Relaxed structures: P63mc BeO(10-10) on R-3m CuCrO2(1-102)

6 cells of BeO(10-10) on 4 of CuCrO2(1-102), with [0001] along [13-41]; the film is strained by +4.3% and −3.6% in the plane and −0.4% along its normal. The learned potential PET-MAD placed the film on the substrate, for up to three pairs of terminations. DFT then relaxed up to 6 Å on each side of the interface, with the rest of the substrate held and the rest of the film rigid, and the same atoms of each slab alone.

The interface (84 Be, 32 Cr, 32 Cu and 148 O atoms), relaxed in r2SCAN+rVV10:
296
Lattice="5.9385 5.962 0 -5.9385 5.962 0 0 0 48" pbc="T T F"
O -2.967 3.904 6.747
O 0.002 3.904 6.747
O 2.971 3.904 6.747
O 0.002 9.866 6.747
Cr -1.483 2.896 7.336
Cr 1.486 2.896 7.336
Cu -2.968 5.671 7.317
Cu 0.001 5.671 7.317
Cu 2.971 5.671 7.317
Cr -1.483 8.858 7.336
Cr 1.486 8.858 7.336
Cu 0.001 11.633 7.317
O -0.001 1.534 7.711
O -2.97 7.496 7.711
O -0.001 7.496 7.711
O 2.968 7.496 7.711
O -1.484 3.154 9.253
O 1.485 3.154 9.253
O -1.484 9.116 9.253
O 1.485 9.116 9.253
Cr -0.001 1.928 9.694
Cu -4.453 4.929 9.746
Cu -1.483 4.929 9.746
Cu 1.486 4.929 9.746
Cu 4.455 4.929 9.746
Cr -2.97 7.89 9.694
Cr -0.001 7.89 9.694
Cr 2.968 7.89 9.694
O -4.455 6.702 10.227
O -1.486 6.702 10.227
O 1.484 6.702 10.227
O 4.453 6.702 10.227
O 0 2.414 11.638
O -2.969 8.376 11.638
O 0 8.376 11.638
O 2.969 8.376 11.638
Cu -2.969 4.18 12.152
Cu 0 4.18 12.152
Cu 2.969 4.18 12.152
Cr -4.454 7.161 12.152
Cr -1.485 7.161 12.152
Cr 1.485 7.161 12.152
Cr 4.454 7.161 12.152
Cu 0 10.142 12.152
O -2.969 5.946 12.667
O 0 5.946 12.667
O 2.969 5.946 12.667
O 0 11.908 12.667
O -1.485 1.718 14.07
O 1.485 1.718 14.07
O -1.485 7.68 14.07
O 1.485 7.679 14.07
Cr 0 0.502 14.584
Cu -1.485 3.484 14.584
Cu 1.485 3.483 14.584
Cr -2.969 6.465 14.584
Cr 0 6.465 14.584
Cr 2.969 6.465 14.584
Cu -1.485 9.445 14.584
Cu 1.485 9.445 14.584
O -4.454 5.25 15.099
O -1.485 5.25 15.099
O 1.485 5.25 15.099
O 4.454 5.25 15.099
O 0 1.021 16.501
O -2.969 6.983 16.501
O 0 6.983 16.501
O 2.969 6.983 16.501
Cu 0 2.787 17.016
Cr -4.454 5.768 17.016
Cr -1.485 5.768 17.016
Cr 1.485 5.768 17.016
Cr 4.454 5.768 17.016
Cu -2.969 8.749 17.016
Cu 0 8.749 17.016
Cu 2.969 8.749 17.016
O -2.969 4.553 17.531
O 0 4.553 17.531
O 2.969 4.553 17.531
O 0 10.515 17.531
O -4.454 6.286 18.933
O -1.485 6.286 18.933
O 1.485 6.286 18.933
O 4.454 6.286 18.933
Cu -1.485 2.09 19.448
Cu 1.485 2.09 19.448
Cr -2.969 5.071 19.448
Cr 0 5.071 19.448
Cr 2.969 5.071 19.448
Cu -1.485 8.052 19.448
Cu 1.485 8.052 19.448
Cr 0 11.033 19.448
O 1.49 9.823 19.941
O -1.49 3.855 19.964
O 1.489 3.861 19.969
O -1.493 9.819 19.952
O -0.02 11.531 21.349
O -2.954 5.581 21.364
O -0.011 5.551 21.366
O 2.968 5.585 21.369
Cu 0.018 7.316 21.836
Cr 1.489 10.345 21.849
Cu 0.023 1.363 21.853
Cr -1.496 4.343 21.883
Cr 1.496 4.377 21.907
Cu -2.99 7.347 21.897
Cu 2.931 7.354 21.901
Cr -1.506 10.316 21.862
O 0.031 3.135 22.326
O 0.02 9.102 22.262
O -3.02 3.173 22.411
O 2.943 3.162 22.415
O -4.483 4.835 23.771
O -1.437 4.77 23.835
O 4.466 4.797 23.805
O 1.477 4.783 23.86
Cu 4.405 6.595 24.038
Cu -4.48 6.626 24.129
Cu -1.397 6.571 24.063
Cr -0.008 9.479 24.112
Cr -0.01 3.427 24.2
Cu 1.448 6.611 24.284
O -1.559 2.361 24.418
Cr 3.044 3.533 24.372
Cr -2.989 3.639 24.352
O -1.431 8.307 24.452
O 1.576 2.346 24.905
O 1.43 8.432 24.892
O -3.126 4.516 26.444
Be 1.723 1.762 26.48
Be 0.937 8.482 26.5
O -2.274 9.616 26.509
O -5.217 6.536 26.623
O 1.741 5.584 26.678
O -0.225 7.501 26.715
O -1.147 2.625 26.827
Be -2.122 5.661 26.754
Be -1.157 10.627 26.814
Be 2.817 6.626 26.859
Be -0.141 3.67 27.077
Be -4.551 5.215 27.187
O -2.747 7.053 27.216
Be -1.565 8.168 27.203
O 0.259 10.001 27.172
Be -0.547 1.232 27.32
Be -2.528 3.21 27.322
Be 2.367 4.252 27.317
O 4.221 6.053 27.334
Be 0.406 6.224 27.339
O 1.265 3.091 27.399
O -0.751 5.084 27.365
O 2.278 8.024 27.352
O -2.239 3.59 28.942
O 2.743 4.563 28.93
O -4.187 5.527 28.856
Be -3.085 6.71 28.851
Be 1.878 7.692 28.923
O -1.252 8.551 28.871
Be -0.08 9.646 28.855
O -0.222 1.553 28.959
Be 0.92 2.683 28.951
Be -1.113 4.734 28.972
Be 3.876 5.701 28.952
O 0.754 6.543 28.958
O 0.249 4.061 29.65
O -1.744 6.074 29.639
Be -5.513 6.184 29.645
Be -0.589 7.215 29.643
O -3.692 8.024 29.649
O 1.231 9.031 29.632
O -0.718 10.997 29.625
Be -1.562 2.229 29.662
Be -3.565 4.222 29.652
Be 1.399 5.212 29.667
O 3.231 7.045 29.654
Be -2.553 9.182 29.65
O -1.231 2.569 31.228
Be -0.093 3.715 31.21
O -3.211 4.556 31.228
O 1.738 5.55 31.228
Be -2.073 5.703 31.21
O -5.19 6.543 31.228
Be 2.876 6.696 31.21
O -0.242 7.537 31.228
Be -4.052 7.69 31.21
Be 0.897 8.684 31.21
O -2.221 9.524 31.228
Be -1.083 10.671 31.21
Be -0.588 1.232 31.981
O 1.243 3.066 31.965
Be -2.568 3.219 31.981
Be 2.381 4.213 31.981
O -0.736 5.053 31.965
Be -4.547 5.206 31.981
O 4.212 6.047 31.965
Be 0.402 6.2 31.981
O -2.716 7.04 31.965
O 2.233 8.034 31.965
Be -1.578 8.187 31.981
O 0.254 10.021 31.965
O -0.242 1.575 33.547
Be 0.897 2.722 33.53
O -2.221 3.562 33.547
O 2.728 4.556 33.547
Be -1.083 4.709 33.53
O -4.201 5.55 33.547
Be 3.866 5.703 33.53
O 0.748 6.543 33.547
Be -3.062 6.696 33.53
Be 1.886 7.69 33.53
O -1.231 8.53 33.547
Be -0.093 9.677 33.53
Be -1.578 2.225 34.301
O 0.254 4.059 34.284
Be -3.557 4.213 34.301
Be 1.391 5.206 34.301
O -1.726 6.047 34.284
Be -5.537 6.2 34.301
O 3.223 7.04 34.284
Be -0.588 7.193 34.301
O -3.705 8.034 34.284
O 1.243 9.028 34.284
Be -2.568 9.181 34.301
O -0.736 11.015 34.284
Be -0.093 3.715 35.849
Be -2.073 5.703 35.849
Be 2.876 6.696 35.849
Be -4.052 7.69 35.849
Be 0.897 8.684 35.849
Be -1.083 10.671 35.849
O -1.231 2.569 35.867
O -3.211 4.556 35.867
O 1.738 5.55 35.867
O -5.19 6.543 35.867
O -0.242 7.537 35.867
O -2.221 9.524 35.867
Be -0.588 1.232 36.62
O 1.243 3.066 36.603
Be -2.568 3.219 36.62
Be 2.381 4.213 36.62
O -0.736 5.053 36.603
Be -4.547 5.206 36.62
O 4.212 6.047 36.603
Be 0.402 6.2 36.62
O -2.716 7.04 36.603
O 2.233 8.034 36.603
Be -1.578 8.187 36.62
O 0.254 10.021 36.603
O -0.238 1.578 38.185
Be 0.906 2.729 38.177
O -2.217 3.565 38.185
O 2.732 4.559 38.185
Be -1.074 4.716 38.177
O -4.197 5.553 38.185
Be 3.875 5.71 38.177
O 0.752 6.546 38.185
Be -3.053 6.703 38.177
Be 1.896 7.697 38.177
O -1.228 8.534 38.185
Be -0.084 9.684 38.177
Be -1.582 2.218 38.891
O 0.257 4.063 38.907
Be -3.561 4.205 38.891
Be 1.387 5.199 38.891
O -1.723 6.05 38.907
Be -5.541 6.193 38.891
O 3.226 7.044 38.907
Be -0.592 7.186 38.891
O -3.702 8.038 38.907
O 1.247 9.031 38.907
Be -2.571 9.174 38.891
O -0.733 11.019 38.907
O -1.226 2.572 40.513
O -3.206 4.559 40.513
O 1.743 5.553 40.513
O -5.185 6.547 40.513
O -0.236 7.54 40.513
O -2.216 9.528 40.513
Be -0.08 3.728 40.571
Be -2.06 5.715 40.571
Be 2.889 6.708 40.571
Be -4.039 7.702 40.571
Be 0.91 8.696 40.571
Be -1.07 10.683 40.571
Be -0.667 1.148 40.975
Be -2.646 3.136 40.975
Be 2.302 4.129 40.975
Be -4.626 5.123 40.975
Be 0.323 6.117 40.975
Be -1.657 8.104 40.975
O 1.257 3.08 41.191
O -0.723 5.068 41.191
O 4.226 6.061 41.191
O -2.702 7.055 41.191
O 2.246 8.049 41.191
O 0.267 10.036 41.191

The strained slab of P63mc BeO(10-10) alone (84 Be and 84 O atoms), relaxed in r2SCAN+rVV10:
168
Lattice="5.9385 5.962 0 -5.9385 5.962 0 0 0 28" pbc="T T F"
O -1.255 2.564 6.716
O -3.234 4.551 6.716
O 1.714 5.545 6.716
O -5.214 6.539 6.716
O -0.265 7.532 6.716
O -2.245 9.52 6.716
Be -0.211 3.612 6.925
Be -2.191 5.599 6.925
Be 2.758 6.593 6.925
Be -4.17 7.587 6.925
Be 0.778 8.58 6.925
Be -1.201 10.568 6.925
Be -0.612 1.223 7.328
Be -2.592 3.21 7.328
Be 2.357 4.204 7.328
Be -4.571 5.198 7.328
Be 0.378 6.191 7.328
Be -1.602 8.179 7.328
O 1.208 3.049 7.392
O -0.771 5.036 7.392
O 4.178 6.029 7.392
O -2.75 7.023 7.392
O 2.198 8.017 7.392
O 0.219 10.004 7.392
O -0.276 1.56 9.004
Be 0.856 2.697 9.017
O -2.255 3.547 9.004
O 2.693 4.541 9.004
Be -1.123 4.684 9.018
O -4.234 5.535 9.004
Be 3.825 5.678 9.017
O 0.714 6.528 9.004
Be -3.103 6.672 9.017
Be 1.846 7.665 9.018
O -1.265 8.515 9.004
Be -0.134 9.653 9.017
Be -1.604 2.214 9.733
O 0.218 4.043 9.726
Be -3.583 4.202 9.733
Be 1.365 5.195 9.733
O -1.761 6.031 9.726
Be -5.562 6.189 9.733
O 3.188 7.024 9.726
Be -0.614 7.183 9.733
O -3.74 8.018 9.726
O 1.208 9.012 9.726
Be -2.593 9.17 9.733
O -0.771 10.999 9.726
O -1.267 2.551 11.312
Be -0.129 3.698 11.295
O -3.247 4.538 11.312
O 1.702 5.532 11.312
Be -2.108 5.685 11.295
O -5.226 6.525 11.312
Be 2.84 6.679 11.295
O -0.278 7.519 11.312
Be -4.088 7.672 11.295
Be 0.861 8.666 11.295
O -2.257 9.506 11.312
Be -1.119 10.653 11.295
O 1.208 3.048 12.049
O -0.772 5.035 12.049
O 4.177 6.029 12.049
O -2.751 7.022 12.049
O 2.197 8.016 12.049
O 0.218 10.003 12.049
Be -0.624 1.214 12.066
Be -2.603 3.201 12.066
Be 2.345 4.195 12.066
Be -4.583 5.188 12.066
Be 0.366 6.182 12.066
Be -1.614 8.169 12.066
O -0.277 1.557 13.631
Be 0.861 2.704 13.614
O -2.257 3.544 13.631
O 2.692 4.538 13.631
Be -1.119 4.691 13.614
O -4.237 5.532 13.631
Be 3.83 5.685 13.614
O 0.712 6.525 13.631
Be -3.098 6.679 13.614
Be 1.851 7.672 13.614
O -1.267 8.513 13.631
Be -0.129 9.66 13.614
Be -1.614 2.207 14.385
O 0.218 4.041 14.368
Be -3.593 4.195 14.385
Be 1.356 5.188 14.385
O -1.762 6.029 14.368
Be -5.573 6.182 14.385
O 3.187 7.022 14.368
Be -0.624 7.176 14.385
O -3.741 8.016 14.368
O 1.208 9.01 14.368
Be -2.603 9.163 14.385
O -0.772 10.997 14.368
Be -0.129 3.698 15.934
Be -2.108 5.685 15.934
Be 2.84 6.679 15.934
Be -4.088 7.672 15.934
Be 0.861 8.666 15.934
Be -1.119 10.653 15.934
O -1.267 2.551 15.951
O -3.247 4.538 15.951
O 1.702 5.532 15.951
O -5.226 6.525 15.951
O -0.278 7.519 15.951
O -2.257 9.506 15.951
Be -0.624 1.214 16.705
O 1.208 3.048 16.688
Be -2.603 3.201 16.705
Be 2.345 4.195 16.705
O -0.772 5.035 16.688
Be -4.583 5.188 16.705
O 4.177 6.029 16.688
Be 0.366 6.182 16.705
O -2.751 7.022 16.688
O 2.197 8.016 16.688
Be -1.614 8.169 16.705
O 0.218 10.003 16.688
O -0.274 1.56 18.269
Be 0.87 2.711 18.261
O -2.253 3.548 18.269
O 2.696 4.541 18.269
Be -1.109 4.698 18.261
O -4.233 5.535 18.269
Be 3.839 5.692 18.261
O 0.716 6.529 18.269
Be -3.089 6.685 18.261
Be 1.86 7.679 18.261
O -1.263 8.516 18.269
Be -0.12 9.666 18.261
Be -1.618 2.2 18.975
O 0.221 4.045 18.992
Be -3.597 4.187 18.975
Be 1.352 5.181 18.975
O -1.758 6.033 18.992
Be -5.577 6.175 18.975
O 3.19 7.026 18.992
Be -0.628 7.168 18.975
O -3.738 8.02 18.992
O 1.211 9.014 18.992
Be -2.607 9.156 18.975
O -0.769 11.001 18.992
O -1.262 2.554 20.597
O -3.241 4.542 20.597
O 1.707 5.535 20.597
O -5.221 6.529 20.597
O -0.272 7.522 20.597
O -2.252 9.51 20.597
Be -0.116 3.71 20.656
Be -2.095 5.697 20.656
Be 2.853 6.691 20.656
Be -4.075 7.684 20.656
Be 0.874 8.678 20.656
Be -1.106 10.665 20.656
Be -0.703 1.13 21.059
Be -2.682 3.118 21.059
Be 2.267 4.111 21.059
Be -4.662 5.105 21.059
Be 0.287 6.099 21.059
Be -1.693 8.086 21.059
O 1.221 3.062 21.275
O -0.759 5.05 21.275
O 4.19 6.043 21.275
O -2.738 7.037 21.275
O 2.21 8.031 21.275
O 0.231 10.018 21.275
